Relaxed structures: Fr2PtH2

In Fr2PtH2, a fraction x of the Fr atoms was replaced by Cs. Every composition used one cell of 10 atoms with 4 of these sites, and the atoms and the lattice relaxed.

Fr2PtH2 (I4/mmm), relaxed in MS2 (VASP):
{"group": "I4/mmm", "cell": {"a": 4.438, "c": 13.497}, "sites": [["Fr", "4e", 0, 0, 0.3631], ["H", "4e", 0, 0, 0.1236], ["Pt", "2a", 0, 0, 0]]}

Fr3CsPt2H4 (Amm2), relaxed in PBEsol (our DFT code):
{"group": "Amm2", "cell": {"a": 6.219, "b": 6.219, "c": 13.301}, "sites": [["Cs", "2b", 0.5, 0, 0.8643], ["Fr", "2a", 0, 0, 0.3617], ["Fr", "2a", 0, 0, 0.6381], ["Fr", "2b", 0.5, 0, 0.1361], ["H", "2a", 0, 0, 0.1242], ["H", "2a", 0, 0, 0.874], ["H", "2b", 0.5, 0, 0.3757], ["H", "2b", 0.5, 0, 0.6261], ["Pt", "2a", 0, 0, 0.9991], ["Pt", "2b", 0.5, 0, 0.5008]]}

Fr3CsPt2H4 (Amm2), relaxed in MS2 (VASP):
{"group": "Amm2", "cell": {"a": 6.273, "b": 6.273, "c": 13.442}, "sites": [["Cs", "2b", 0.5, 0, 0.8632], ["Fr", "2a", 0, 0, 0.3627], ["Fr", "2a", 0, 0, 0.6368], ["Fr", "2b", 0.5, 0, 0.1355], ["H", "2a", 0, 0, 0.1233], ["H", "2a", 0, 0, 0.8751], ["H", "2b", 0.5, 0, 0.3772], ["H", "2b", 0.5, 0, 0.6256], ["Pt", "2a", 0, 0, 0.9993], ["Pt", "2b", 0.5, 0, 0.5014]]}

FrCsPtH2 (Cmcm), relaxed in PBEsol (our DFT code):
{"group": "Cmcm", "cell": {"a": 6.208, "b": 13.201, "c": 6.207}, "sites": [["Cs", "4c", 0, 0.1136, 0.25], ["Fr", "4c", 0, 0.3871, 0.25], ["H", "4c", 0, 0.1218, 0.75], ["H", "4c", 0, 0.374, 0.75], ["Pt", "4c", 0, 0.248, 0.75]]}

FrCsPtH2 (Cmcm), relaxed in MS2 (VASP):
{"group": "Cmcm", "cell": {"a": 6.276, "b": 13.41, "c": 6.276}, "sites": [["Cs", "4c", 0, 0.3876, 0.25], ["Fr", "4c", 0, 0.1158, 0.25], ["H", "4c", 0, 0.1277, 0.75], ["H", "4c", 0, 0.3767, 0.75], ["Pt", "4c", 0, 0.2521, 0.75]]}

FrCs3Pt2H4 (Amm2), relaxed in PBEsol (our DFT code):
{"group": "Amm2", "cell": {"a": 6.193, "b": 6.194, "c": 13.122}, "sites": [["Cs", "2a", 0, 0, 0.3646], ["Cs", "2a", 0, 0, 0.6349], ["Cs", "2b", 0.5, 0, 0.8628], ["Fr", "2b", 0.5, 0, 0.1377], ["H", "2a", 0, 0, 0.1256], ["H", "2a", 0, 0, 0.8717], ["H", "2b", 0.5, 0, 0.3745], ["H", "2b", 0.5, 0, 0.6282], ["Pt", "2a", 0, 0, 0.9987], ["Pt", "2b", 0.5, 0, 0.5012]]}

FrCs3Pt2H4 (Amm2), relaxed in MS2 (VASP):
{"group": "Amm2", "cell": {"a": 6.278, "b": 6.278, "c": 13.356}, "sites": [["Cs", "2a", 0, 0, 0.3647], ["Cs", "2a", 0, 0, 0.6346], ["Cs", "2b", 0.5, 0, 0.8622], ["Fr", "2b", 0.5, 0, 0.1343], ["H", "2a", 0, 0, 0.1245], ["H", "2a", 0, 0, 0.8743], ["H", "2b", 0.5, 0, 0.377], ["H", "2b", 0.5, 0, 0.627], ["Pt", "2a", 0, 0, 0.9995], ["Pt", "2b", 0.5, 0, 0.5019]]}

Cs2PtH2 (I4/mmm), relaxed in r2SCAN (our DFT code):
{"group": "I4/mmm", "cell": {"a": 4.463, "c": 13.247}, "sites": [["Cs", "4e", 0, 0, 0.3642], ["H", "4e", 0, 0, 0.1256], ["Pt", "2a", 0, 0, 0]]}

Cs2PtH2 (I4/mmm), relaxed in MS2 (VASP):
{"group": "I4/mmm", "cell": {"a": 4.445, "c": 13.253}, "sites": [["Cs", "4e", 0, 0, 0.3645], ["H", "4e", 0, 0, 0.1261], ["Pt", "2a", 0, 0, 0]]}
